Relaxed structures from a DFT study of the reaction O-H* + SiMe(OMe)3 → O-SiMe(OMe)2* + MeOH (first ligand exchange) on α-cristobalite SiO2(101) with 4.9 single silanols per nm²

They can include metastable forms and reference structures, such as a clean host or a free molecule. Learned potentials proposed many of the starting structures, and made any amorphous part.

A slab (C3H24O66Si33), relaxed in r2SCAN+rVV10 with the first 40 atoms held:
126
Lattice="12.8567 0 0 -2.0524 12.6918 0 0 0 27.5" pbc="T T F"
H 7.08 2.814 6
H 3.353 5.987 6
H -0.375 9.16 6
H 8.755 12.333 6
H 1.73 0.184 6.474
H 10.859 3.357 6.474
H 7.132 6.53 6.474
H 3.405 9.703 6.474
O 5.86 1.102 7.332
O 2.133 4.275 7.332
O 11.262 7.448 7.332
O 7.535 10.621 7.332
Si 6.589 2.542 7.355
Si 2.862 5.715 7.355
Si -0.866 8.888 7.355
Si 8.264 12.061 7.355
Si 2.254 0.294 7.843
O 9.266 0.518 7.774
Si 11.383 3.467 7.843
O 5.539 3.691 7.774
Si 7.656 6.64 7.843
O 1.812 6.864 7.774
Si 3.929 9.813 7.843
O 10.942 10.037 7.774
O 0 2.816 7.898
O 9.129 5.989 7.898
O 5.402 9.162 7.898
O 1.675 12.335 7.898
Si 5.232 0.017 8.345
O 2.383 1.84 8.29
Si 1.505 3.19 8.345
O 11.512 5.013 8.29
Si 10.634 6.363 8.345
O 7.785 8.186 8.29
Si 6.907 9.536 8.345
O 4.058 11.358 8.29
O 7.806 2.577 8.414
O 4.078 5.75 8.414
O 0.351 8.923 8.414
O 9.48 12.096 8.414
Si 10.772 11.237 8.846
Si 9.11 1.721 8.851
O 10.408 2.68 8.862
Si 5.377 4.89 8.853
O 6.679 5.847 8.864
Si 1.65 8.065 8.854
O 2.952 9.021 8.865
O -0.774 12.184 8.867
O 5.248 0.622 9.847
O 1.534 3.843 9.815
O 10.68 7.013 9.819
O 6.916 10.176 9.826
O 5.191 4.296 10.344
O 10.496 10.661 10.328
O 8.958 1.151 10.352
O 1.469 7.498 10.359
O 0.171 2.116 11.238
O 9.225 5.333 11.201
Si 4.628 0.384 11.32
Si 0.9 3.563 11.265
Si 10.011 6.746 11.255
O 5.489 8.526 11.277
Si 6.28 9.942 11.289
O 1.769 11.667 11.311
O -0.155 4.735 11.619
O 8.988 7.941 11.601
O 3.621 1.597 11.68
O 5.284 11.152 11.66
Si 11.05 10.818 11.835
Si 9.457 1.373 11.879
Si 5.695 4.513 11.868
Si 1.947 7.675 11.896
O -0.341 10.146 11.904
O 10.929 0.76 12.131
O 7.171 3.902 12.094
O 3.424 7.078 12.136
O 9.578 2.943 12.247
O 5.813 6.083 12.213
Si 8.711 4.298 12.343
O 2.03 9.233 12.332
Si 1.147 10.585 12.334
O -1.632 12.368 12.253
O 5.788 0.376 12.444
Si 12.487 1.083 12.373
O 2.075 3.625 12.367
O 11.169 6.745 12.387
Si 4.975 7.453 12.38
O 7.468 9.942 12.386
Si -0.374 5.875 12.748
O 8.399 0.625 12.829
Si 3.379 2.759 12.786
O 4.666 3.741 12.849
O 0.905 6.864 12.836
Si 8.765 9.059 12.753
O 10.053 10.037 12.843
Si 5.108 12.279 12.821
O -0.11 1.751 13.838
O 8.911 5.005 13.803
O 1.109 11.227 13.814
O 5.171 8.058 13.874
H 0.817 1.781 14.121
H 6.077 8.255 14.146
O 2.972 2.143 14.226
H 9.807 4.948 14.163
O -0.719 5.176 14.181
O 8.427 8.326 14.167
H -0.339 4.306 14.345
H 8.689 7.402 14.251
O 5.07 11.66 14.304
H 3.505 1.429 14.635
H 4.379 11.047 14.604
H 2.276 8.424 15.077
Si 1.655 11.316 15.332
O 4.267 0.158 15.478
O 2.957 10.344 15.548
H 3.834 8.53 15.904
C 2.834 8.948 15.857
H 6.155 0.212 16.332
H -0.083 9.919 16.357
H -0.535 11.62 16.358
C 5.15 0.59 16.52
H 5.16 1.679 16.512
C 0.297 10.931 16.512
H 2.329 8.82 16.817
H 4.799 0.246 17.496
H 0.62 11.014 17.551

A slab (C3H24O66Si33), relaxed in r2SCAN+rVV10 with the first 40 atoms held:
126
Lattice="12.8567 0 0 -2.0524 12.6918 0 0 0 27.5" pbc="T T F"
H 7.08 2.814 6
H 3.353 5.987 6
H -0.375 9.16 6
H 8.755 12.333 6
H 1.73 0.184 6.474
H 10.859 3.357 6.474
H 7.132 6.53 6.474
H 3.405 9.703 6.474
O 5.86 1.102 7.332
O 2.133 4.275 7.332
O 11.262 7.448 7.332
O 7.535 10.621 7.332
Si 6.589 2.542 7.355
Si 2.862 5.715 7.355
Si -0.866 8.888 7.355
Si 8.264 12.061 7.355
Si 2.254 0.294 7.843
O 9.266 0.518 7.774
Si 11.383 3.467 7.843
O 5.539 3.691 7.774
Si 7.656 6.64 7.843
O 1.812 6.864 7.774
Si 3.929 9.813 7.843
O 10.942 10.037 7.774
O 0 2.816 7.898
O 9.129 5.989 7.898
O 5.402 9.162 7.898
O 1.675 12.335 7.898
Si 5.232 0.017 8.345
O 2.383 1.84 8.29
Si 1.505 3.19 8.345
O 11.512 5.013 8.29
Si 10.634 6.363 8.345
O 7.785 8.186 8.29
Si 6.907 9.536 8.345
O 4.058 11.358 8.29
O 7.806 2.577 8.414
O 4.078 5.75 8.414
O 0.351 8.923 8.414
O 9.48 12.096 8.414
Si 9.108 1.719 8.848
Si 10.776 11.237 8.846
O 10.407 2.677 8.864
Si 5.378 4.893 8.85
O 6.68 5.849 8.864
Si 1.648 8.065 8.853
O 2.954 9.017 8.865
O -0.773 12.188 8.866
O 5.249 0.642 9.831
O 1.565 3.825 9.827
O 10.654 7.002 9.827
O 6.917 10.17 9.833
O 8.944 1.128 10.344
O 5.197 4.315 10.347
O 1.436 7.495 10.349
O 10.536 10.656 10.33
O 0.172 2.107 11.219
Si 4.652 0.377 11.304
Si 0.929 3.536 11.277
O 9.265 5.329 11.283
Si 10.043 6.748 11.296
O 5.541 8.496 11.307
Si 6.339 9.904 11.312
O 1.887 11.621 11.331
O -0.111 4.716 11.634
O 3.619 1.557 11.679
O 9.026 7.936 11.68
O 5.315 11.088 11.729
Si -1.719 10.818 11.822
Si 9.495 1.342 11.851
Si 5.723 4.492 11.867
Si 1.978 7.64 11.867
O -0.251 10.158 11.873
O 3.457 7.004 11.988
O 10.959 0.706 12.064
O 7.193 3.853 12.056
O 9.607 2.904 12.225
O -1.559 12.376 12.224
Si 12.509 1.054 12.34
O 5.844 6.049 12.285
O 2.116 9.187 12.324
O 5.871 0.456 12.368
O 2.081 3.54 12.414
Si 8.726 4.253 12.368
O 11.24 6.747 12.381
Si 4.976 7.404 12.364
O 7.533 9.932 12.394
Si 1.235 10.55 12.367
O 8.464 0.58 12.839
Si 3.416 2.713 12.799
O 4.695 3.705 12.832
Si -0.323 5.86 12.763
O 0.971 6.829 12.84
Si 8.855 9.091 12.81
O 10.144 10.062 12.842
Si 5.128 12.298 12.777
O -0.151 1.717 13.818
O 1.153 11.172 13.849
O 8.823 4.842 13.877
O 5.158 7.962 13.883
H 4.791 8.826 14.093
H 0.726 1.61 14.208
H 9.704 5.051 14.211
O -0.667 5.162 14.192
O 3.142 2.086 14.269
H -0.346 4.264 14.323
O 8.697 8.482 14.299
O 4.881 11.698 14.266
H 7.01 2.229 14.516
H 7.929 7.926 14.457
H 1.879 11.086 14.494
H 3.856 1.569 14.676
H 5.673 3.072 15.314
C 6.36 2.232 15.394
O 5.574 1.029 15.456
Si 4.198 12.235 15.641
O 2.934 11.216 15.88
H 6.963 2.345 16.297
H 8.327 0.15 16.791
H 1.14 10.8 16.773
C 2.061 11.329 17.01
C 5.423 12.196 17.013
H 5.808 11.183 17.145
H 1.825 12.375 17.219
H 2.524 10.873 17.887
H 4.987 12.525 17.958
